Relaxed structures: Fm-3m Cu(100) on Cmc21 MoP2(010)

10 cells of Cu(100) on 4 of MoP2(010), with [011] along [001]; the film is strained by +0.0% and −1.1% in the plane and +0.8% along its normal. The learned potential PET-MAD placed the film on the substrate, for up to three pairs of terminations. DFT then relaxed up to 6 Å on each side of the interface, with the rest of the substrate held and the rest of the film rigid, and the same atoms of each slab alone.

The interface (Cu70Mo24P48), relaxed in r2SCAN+rVV10:
142
Lattice="0 4.9901 0 -12.6227 0 0 0 0 40.96" pbc="T T F"
P -11.051 3.589 6.52
P -7.896 3.589 6.52
P -4.74 3.589 6.52
P -1.584 3.589 6.52
P -11.048 1.905 7.922
P -7.892 1.905 7.922
P -4.737 1.905 7.922
P -1.581 1.905 7.922
Mo -9.47 4.972 7.872
Mo -6.314 4.972 7.872
Mo -3.158 4.972 7.872
Mo -0.003 4.972 7.872
P -11.048 4.399 9.605
P -7.893 4.399 9.605
P -4.737 4.399 9.605
P -1.581 4.399 9.605
Mo -9.472 2.489 9.836
Mo -6.316 2.489 9.836
Mo -3.16 2.489 9.836
Mo -0.005 2.489 9.836
P -11.051 1.008 11.041
P -7.896 1.008 11.041
P -4.74 1.008 11.041
P -1.584 1.008 11.041
P -9.467 3.476 12.133
P -6.311 3.476 12.133
P -3.156 3.476 12.133
P 0 3.476 12.133
Mo -11.045 0 13.332
Mo -7.889 0 13.332
Mo -4.733 0 13.332
Mo -1.578 0 13.332
P -9.467 1.903 13.602
P -6.311 1.903 13.602
P -3.156 1.903 13.602
P 0 1.903 13.602
P -9.467 4.398 15.151
P -6.311 4.398 15.151
P -3.156 4.398 15.151
P 0 4.398 15.151
Mo -11.045 2.495 15.421
Mo -7.889 2.495 15.421
Mo -4.733 2.495 15.421
Mo -1.578 2.495 15.421
P -9.467 0.981 16.619
P -6.311 0.981 16.619
P -3.156 0.981 16.619
P 0 0.981 16.619
P -11.045 3.488 17.716
P -7.894 3.488 17.707
P -4.734 3.489 17.7
P -1.573 3.488 17.708
Mo -12.62 4.982 18.942
Mo -9.47 4.982 18.942
Mo -6.314 4.98 18.923
Mo -3.153 4.98 18.923
P -4.734 1.896 19.145
P -11.045 1.909 19.178
P -7.893 1.902 19.16
P -1.575 1.902 19.161
P -4.734 4.348 20.724
P -7.888 4.363 20.749
P -11.045 4.386 20.784
P -1.579 4.364 20.75
Mo -6.311 2.475 20.927
Mo -3.156 2.475 20.928
Mo -9.467 2.482 20.955
Mo -0.001 2.482 20.955
P -7.874 1.044 22.14
P -4.735 1.033 22.084
P -1.593 1.044 22.143
P -11.045 1.05 22.233
Cu -12.361 2.295 23.767
Cu -9.742 2.296 23.77
Cu -12.323 4.735 23.807
Cu -9.785 4.736 23.812
Cu -7.226 2.396 23.856
Cu -4.741 2.418 23.867
Cu -2.256 2.396 23.855
Cu -7.271 4.823 23.952
Cu -4.742 4.845 23.982
Cu -2.214 4.823 23.951
Cu -11.053 1.032 25.627
Cu -11.054 3.511 25.614
Cu -8.562 3.547 25.649
Cu -0.922 3.546 25.648
Cu -8.544 1.072 25.679
Cu -6.008 1.112 25.717
Cu -3.475 1.112 25.716
Cu -0.939 1.071 25.678
Cu -6.017 3.581 25.682
Cu -3.466 3.581 25.682
Cu -12.305 4.796 27.443
Cu -9.802 4.796 27.443
Cu -12.302 2.3 27.452
Cu -9.805 2.301 27.452
Cu -7.284 2.326 27.468
Cu -4.742 2.338 27.477
Cu -2.2 2.326 27.468
Cu -7.277 4.812 27.454
Cu -4.742 4.82 27.461
Cu -2.206 4.812 27.453
Cu -11.053 1.068 29.245
Cu -8.529 1.068 29.245
Cu -6.004 1.068 29.245
Cu -3.479 1.068 29.245
Cu -0.955 1.068 29.245
Cu -11.053 3.563 29.245
Cu -8.529 3.563 29.245
Cu -6.004 3.563 29.245
Cu -3.479 3.563 29.245
Cu -0.955 3.563 29.245
Cu -12.315 2.316 31.013
Cu -9.79 2.316 31.013
Cu -7.266 2.316 31.013
Cu -4.741 2.316 31.013
Cu -2.216 2.316 31.013
Cu -12.315 4.811 31.013
Cu -9.79 4.811 31.013
Cu -7.266 4.811 31.013
Cu -4.741 4.811 31.013
Cu -2.216 4.811 31.013
Cu -11.054 1.067 32.803
Cu -8.529 1.067 32.803
Cu -6.005 1.067 32.803
Cu -3.48 1.067 32.803
Cu -0.956 1.067 32.803
Cu -11.054 3.562 32.803
Cu -8.529 3.562 32.803
Cu -6.005 3.562 32.803
Cu -3.48 3.562 32.803
Cu -0.956 3.562 32.803
Cu -12.315 2.314 34.535
Cu -9.791 2.314 34.535
Cu -7.266 2.314 34.535
Cu -4.742 2.314 34.535
Cu -2.217 2.314 34.535
Cu -12.315 4.809 34.535
Cu -9.791 4.809 34.535
Cu -7.266 4.809 34.535
Cu -4.742 4.809 34.535
Cu -2.217 4.809 34.535

The strained slab of Fm-3m Cu(100) alone (Cu70), relaxed in r2SCAN+rVV10:
70
Lattice="0 4.9901 0 -12.6227 0 0 0 0 24" pbc="T T F"
Cu -12.314 2.278 6.696
Cu -9.789 2.276 6.696
Cu -7.264 2.28 6.696
Cu -4.739 2.279 6.696
Cu -2.215 2.283 6.697
Cu -12.316 4.774 6.697
Cu -9.791 4.771 6.696
Cu -7.267 4.775 6.696
Cu -4.743 4.774 6.696
Cu -2.218 4.778 6.697
Cu -11.053 1.03 8.431
Cu -8.528 1.031 8.431
Cu -6.004 1.032 8.431
Cu -3.479 1.033 8.431
Cu -0.955 1.034 8.431
Cu -11.052 3.525 8.431
Cu -8.528 3.526 8.43
Cu -6.003 3.527 8.431
Cu -3.479 3.528 8.431
Cu -0.954 3.529 8.431
Cu -12.315 2.28 10.218
Cu -9.79 2.279 10.217
Cu -7.266 2.279 10.217
Cu -4.742 2.28 10.217
Cu -2.217 2.28 10.217
Cu -12.315 4.775 10.217
Cu -9.79 4.774 10.218
Cu -7.266 4.774 10.217
Cu -4.741 4.775 10.218
Cu -2.217 4.775 10.217
Cu -11.053 1.032 12.002
Cu -8.528 1.032 12.002
Cu -6.004 1.032 12.002
Cu -3.479 1.032 12.002
Cu -0.954 1.032 12.002
Cu -11.053 3.527 12.002
Cu -8.528 3.527 12.002
Cu -6.004 3.527 12.002
Cu -3.479 3.527 12.002
Cu -0.954 3.527 12.002
Cu -12.314 2.281 13.77
Cu -9.79 2.281 13.77
Cu -7.265 2.281 13.77
Cu -4.74 2.281 13.77
Cu -2.216 2.281 13.77
Cu -12.314 4.776 13.77
Cu -9.79 4.776 13.77
Cu -7.265 4.776 13.77
Cu -4.74 4.776 13.77
Cu -2.216 4.776 13.77
Cu -11.053 1.031 15.56
Cu -8.529 1.031 15.56
Cu -6.004 1.031 15.56
Cu -3.48 1.031 15.56
Cu -0.955 1.031 15.56
Cu -11.053 3.526 15.56
Cu -8.529 3.526 15.56
Cu -6.004 3.526 15.56
Cu -3.48 3.526 15.56
Cu -0.955 3.526 15.56
Cu -12.315 2.279 17.291
Cu -9.79 2.279 17.291
Cu -7.266 2.279 17.291
Cu -4.741 2.279 17.291
Cu -2.216 2.279 17.291
Cu -12.315 4.774 17.291
Cu -9.79 4.774 17.291
Cu -7.266 4.774 17.291
Cu -4.741 4.774 17.291
Cu -2.216 4.774 17.291
